Relaxed surfaces of Ti33N40 (P4/m)

Miller indices refer to the conventional cell with roughly a = 6.6 Å, c = 16.6 Å. A slab's termination, or an adsorbate's site, needn't be the most stable one. Unless it was free, the lattice is the bulk crystal's, which may come from another functional.

A (001) slab (40 N and 33 Ti atoms), relaxed in RPBE with the first 37 atoms held:
73
Lattice="6.7157 0 0 0 6.7157 0 0 0 29.4327" pbc="T T F"
N 3.358 3.358 5.9
N 4.697 0.67 6.062
N 0.67 2.019 6.062
N 6.046 4.697 6.062
N 2.019 6.046 6.062
Ti 0 0 6.168
Ti 2.708 1.376 6.234
Ti 5.339 2.708 6.234
Ti 1.376 4.008 6.234
Ti 4.008 5.339 6.234
N 0 0 8.088
N 2.677 1.282 8.191
N 5.434 2.677 8.191
N 1.282 4.039 8.191
N 4.039 5.434 8.191
Ti 4.695 0.749 8.282
Ti 0.749 2.021 8.282
Ti 5.967 4.695 8.282
Ti 2.021 5.967 8.282
N 4.623 0.726 10.311
Ti 2.668 1.417 10.337
N 0.726 2.093 10.311
Ti 5.299 2.668 10.337
N 3.358 3.358 10.339
Ti 1.417 4.048 10.337
N 5.989 4.623 10.311
Ti 4.048 5.299 10.337
N 2.093 5.989 10.311
N 0 0 12.409
Ti 4.774 0.698 12.408
N 2.631 1.254 12.408
Ti 0.698 1.942 12.408
N 5.462 2.631 12.408
N 1.254 4.084 12.408
Ti 6.018 4.774 12.408
N 4.084 5.462 12.408
Ti 1.942 6.018 12.408
N 4.615 0.727 14.499
Ti 2.664 1.415 14.49
N 0.727 2.101 14.499
Ti 5.3 2.664 14.49
N 3.358 3.358 14.496
Ti 1.415 4.052 14.49
N 5.989 4.615 14.499
Ti 4.052 5.3 14.49
N 2.101 5.989 14.499
N 0 0 16.582
Ti 4.775 0.692 16.559
N 2.636 1.245 16.587
Ti 0.692 1.94 16.559
N 5.47 2.636 16.587
N 1.245 4.08 16.587
Ti 6.023 4.775 16.559
N 4.08 5.47 16.587
Ti 1.94 6.023 16.559
N 3.358 3.358 18.633
N 4.637 0.727 18.708
Ti 2.68 1.43 18.659
N 0.727 2.079 18.708
Ti 5.285 2.68 18.659
Ti 1.43 4.035 18.659
N 5.989 4.637 18.708
Ti 4.035 5.285 18.659
N 2.079 5.989 18.708
Ti 4.724 0.694 20.65
N 2.638 1.198 20.724
Ti 0.694 1.991 20.65
N 5.518 2.638 20.724
N 1.198 4.077 20.724
Ti 6.021 4.724 20.65
N 4.077 5.518 20.724
Ti 1.991 6.021 20.65
N 0 0 20.962

A (001) slab with H added as an adsorbate (1 H, 40 N and 33 Ti atoms), relaxed in RPBE with the first 37 atoms held:
74
Lattice="6.7157 0 0 0 6.7157 0 0 0 29.4327" pbc="T T F"
N 3.358 3.358 5.9
N 4.697 0.67 6.062
N 0.67 2.019 6.062
N 6.046 4.697 6.062
N 2.019 6.046 6.062
Ti 0 0 6.168
Ti 2.708 1.376 6.234
Ti 5.339 2.708 6.234
Ti 1.376 4.008 6.234
Ti 4.008 5.339 6.234
N 0 0 8.088
N 2.677 1.282 8.191
N 5.434 2.677 8.191
N 1.282 4.039 8.191
N 4.039 5.434 8.191
Ti 4.695 0.749 8.282
Ti 0.749 2.021 8.282
Ti 5.967 4.695 8.282
Ti 2.021 5.967 8.282
N 4.623 0.726 10.311
Ti 2.668 1.417 10.337
N 0.726 2.093 10.311
Ti 5.299 2.668 10.337
N 3.358 3.358 10.339
Ti 1.417 4.048 10.337
N 5.989 4.623 10.311
Ti 4.048 5.299 10.337
N 2.093 5.989 10.311
N 0 0 12.409
Ti 4.774 0.698 12.408
N 2.631 1.254 12.408
Ti 0.698 1.942 12.408
N 5.462 2.631 12.408
N 1.254 4.084 12.408
Ti 6.018 4.774 12.408
N 4.084 5.462 12.408
Ti 1.942 6.018 12.408
N 4.617 0.724 14.496
Ti 2.661 1.415 14.491
N 0.724 2.099 14.496
Ti 5.301 2.661 14.491
N 3.358 3.358 14.496
Ti 1.415 4.054 14.491
N 5.992 4.616 14.496
Ti 4.054 5.301 14.491
N 2.099 5.991 14.496
N 0 0 16.586
Ti 4.774 0.698 16.553
N 2.64 1.249 16.585
Ti 0.698 1.942 16.553
N 5.466 2.639 16.585
N 1.249 4.076 16.585
Ti 6.018 4.773 16.553
N 4.076 5.466 16.585
Ti 1.942 6.017 16.553
Ti 2.681 1.432 18.618
Ti 5.283 2.68 18.618
N 3.358 3.358 18.614
Ti 1.433 4.035 18.618
Ti 4.035 5.283 18.618
N 4.641 0.73 18.73
N 0.731 2.074 18.73
N 5.985 4.641 18.73
N 2.075 5.985 18.73
Ti 4.618 0.752 20.65
Ti 0.753 2.097 20.65
Ti 5.964 4.617 20.65
Ti 2.097 5.963 20.65
N 2.668 1.192 20.759
N 5.525 2.668 20.76
N 1.192 4.047 20.759
N 4.048 5.524 20.759
N 0 0.002 21.257
H 6.715 0.003 22.292

A (001) slab with H added as an adsorbate (1 H, 40 N and 33 Ti atoms), relaxed in RPBE with the first 37 atoms held:
74
Lattice="6.7157 0 0 0 6.7157 0 0 0 29.4327" pbc="T T F"
N 3.358 3.358 5.9
N 4.697 0.67 6.062
N 0.67 2.019 6.062
N 6.046 4.697 6.062
N 2.019 6.046 6.062
Ti 0 0 6.168
Ti 2.708 1.376 6.234
Ti 5.339 2.708 6.234
Ti 1.376 4.008 6.234
Ti 4.008 5.339 6.234
N 0 0 8.088
N 2.677 1.282 8.191
N 5.434 2.677 8.191
N 1.282 4.039 8.191
N 4.039 5.434 8.191
Ti 4.695 0.749 8.282
Ti 0.749 2.021 8.282
Ti 5.967 4.695 8.282
Ti 2.021 5.967 8.282
N 4.623 0.726 10.311
Ti 2.668 1.417 10.337
N 0.726 2.093 10.311
Ti 5.299 2.668 10.337
N 3.358 3.358 10.339
Ti 1.417 4.048 10.337
N 5.989 4.623 10.311
Ti 4.048 5.299 10.337
N 2.093 5.989 10.311
N 0 0 12.409
Ti 4.774 0.698 12.408
N 2.631 1.254 12.408
Ti 0.698 1.942 12.408
N 5.462 2.631 12.408
N 1.254 4.084 12.408
Ti 6.018 4.774 12.408
N 4.084 5.462 12.408
Ti 1.942 6.018 12.408
N 4.613 0.721 14.497
Ti 2.662 1.417 14.492
N 0.724 2.102 14.497
Ti 5.3 2.659 14.494
N 3.355 3.357 14.495
Ti 1.419 4.051 14.487
N 5.989 4.615 14.495
Ti 4.055 5.306 14.491
N 2.099 5.991 14.495
N 6.715 0.001 16.581
Ti 4.77 0.697 16.563
N 2.639 1.249 16.587
Ti 0.695 1.939 16.562
N 5.462 2.636 16.587
N 1.248 4.078 16.587
Ti 6.016 4.757 16.556
N 4.075 5.457 16.59
Ti 1.922 6.028 16.553
Ti 2.678 1.422 18.642
Ti 5.282 2.674 18.633
N 3.357 3.366 18.641
Ti 1.437 4.041 18.621
Ti 4.024 5.274 18.599
N 4.637 0.699 18.744
N 0.723 2.085 18.707
N 5.986 4.633 18.715
N 2.069 6.002 18.7
Ti 0.721 2.04 20.636
Ti 6.062 4.678 20.639
Ti 1.889 6.086 20.629
Ti 4.751 0.728 20.669
N 2.608 1.203 20.741
N 5.49 2.611 20.763
N 1.19 4.069 20.76
N 4.011 5.457 20.872
N 6.692 6.704 20.944
H 3.743 4.569 21.321

A (001) slab with Cl added as an adsorbate (1 Cl, 40 N and 33 Ti atoms), relaxed in RPBE with the first 36 atoms held:
74
Lattice="6.7157 0 0 0 6.7157 0 0 0 29.4327" pbc="T T F"
N 0 0 5.967
N 2.638 1.199 6.203
N 5.517 2.638 6.203
N 1.199 4.078 6.203
N 4.078 5.517 6.203
Ti 4.725 0.698 6.276
Ti 0.698 1.99 6.276
Ti 6.018 4.725 6.276
Ti 1.99 6.018 6.276
N 4.638 0.725 8.22
N 0.725 2.078 8.22
N 5.99 4.638 8.22
N 2.078 5.99 8.22
Ti 2.68 1.43 8.265
Ti 5.285 2.68 8.265
N 3.358 3.358 8.291
Ti 1.43 4.036 8.265
Ti 4.036 5.285 8.265
N 0 0 10.35
Ti 4.774 0.698 10.349
N 2.631 1.254 10.348
Ti 0.698 1.942 10.349
N 5.462 2.631 10.348
N 1.254 4.084 10.348
Ti 6.018 4.774 10.349
N 4.084 5.462 10.348
Ti 1.942 6.018 10.349
N 4.61 0.731 12.437
Ti 2.661 1.414 12.437
N 0.731 2.106 12.437
Ti 5.302 2.661 12.437
N 3.358 3.358 12.437
Ti 1.414 4.055 12.437
N 5.985 4.61 12.437
Ti 4.055 5.302 12.437
N 2.106 5.985 12.437
N 0 0 14.523
Ti 4.772 0.699 14.529
N 2.633 1.254 14.523
Ti 0.699 1.943 14.529
N 5.462 2.633 14.523
N 1.254 4.083 14.523
Ti 6.017 4.772 14.529
N 4.083 5.462 14.523
Ti 1.943 6.017 14.529
N 4.625 0.715 16.615
Ti 2.66 1.414 16.598
N 0.715 2.091 16.615
Ti 5.302 2.66 16.598
N 3.358 3.358 16.606
Ti 1.414 4.055 16.598
N 6.001 4.625 16.615
Ti 4.055 5.302 16.598
N 2.091 6.001 16.615
Ti 4.743 0.716 18.651
N 2.671 1.28 18.745
Ti 0.716 1.973 18.651
N 5.436 2.671 18.745
N 1.28 4.045 18.745
Ti 6 4.743 18.651
N 4.045 5.436 18.745
Ti 1.973 6 18.651
N 0 0 18.836
Ti 2.715 1.376 20.688
Ti 5.34 2.715 20.688
Ti 1.376 4 20.688
Ti 4 5.34 20.688
N 4.677 0.684 20.822
N 0.684 2.038 20.822
N 6.032 4.677 20.822
N 2.038 6.032 20.822
Ti 0 0 21.009
N 3.358 3.358 20.992
Cl 0 0 23.347

A (001) slab with Cl added as an adsorbate (1 Cl, 40 N and 33 Ti atoms), relaxed in RPBE with the first 37 atoms held:
74
Lattice="6.7157 0 0 0 6.7157 0 0 0 29.4327" pbc="T T F"
N 3.358 3.358 5.9
N 4.697 0.67 6.062
N 0.67 2.019 6.062
N 6.046 4.697 6.062
N 2.019 6.046 6.062
Ti 0 0 6.168
Ti 2.708 1.376 6.234
Ti 5.339 2.708 6.234
Ti 1.376 4.008 6.234
Ti 4.008 5.339 6.234
N 0 0 8.088
N 2.677 1.282 8.191
N 5.434 2.677 8.191
N 1.282 4.039 8.191
N 4.039 5.434 8.191
Ti 4.695 0.749 8.282
Ti 0.749 2.021 8.282
Ti 5.967 4.695 8.282
Ti 2.021 5.967 8.282
N 4.623 0.726 10.311
Ti 2.668 1.417 10.337
N 0.726 2.093 10.311
Ti 5.299 2.668 10.337
N 3.358 3.358 10.339
Ti 1.417 4.048 10.337
N 5.989 4.623 10.311
Ti 4.048 5.299 10.337
N 2.093 5.989 10.311
N 0 0 12.409
Ti 4.774 0.698 12.408
N 2.631 1.254 12.408
Ti 0.698 1.942 12.408
N 5.462 2.631 12.408
N 1.254 4.084 12.408
Ti 6.018 4.774 12.408
N 4.084 5.462 12.408
Ti 1.942 6.018 12.408
N 4.612 0.725 14.5
Ti 2.665 1.418 14.482
N 0.734 2.106 14.501
Ti 5.292 2.666 14.486
N 3.359 3.357 14.495
Ti 1.417 4.05 14.489
N 5.986 4.615 14.502
Ti 4.052 5.302 14.483
N 2.101 5.989 14.497
Ti 4.735 0.706 16.566
N 2.643 1.236 16.583
Ti 0.681 1.9 16.561
N 5.476 2.616 16.583
N 1.244 4.108 16.574
Ti 6.037 4.807 16.554
N 4.073 5.471 16.589
Ti 1.97 6.013 16.567
N 6.713 6.714 16.58
N 4.629 0.741 18.707
Ti 2.636 1.449 18.71
N 0.757 2.119 18.66
Ti 5.367 2.65 18.679
N 3.357 3.354 18.652
Ti 1.412 4.014 18.67
N 5.981 4.622 18.701
Ti 4.027 5.239 18.665
N 2.079 5.981 18.704
Ti 4.694 0.706 20.644
N 2.687 1.172 20.704
N 5.584 2.57 20.692
N 1.23 4.09 20.718
Ti 6.001 4.801 20.674
N 4.127 5.495 20.705
Ti 1.919 6.021 20.655
N 0.025 6.625 20.938
Ti 0.757 2.126 21.022
Cl 0.886 2.161 23.306
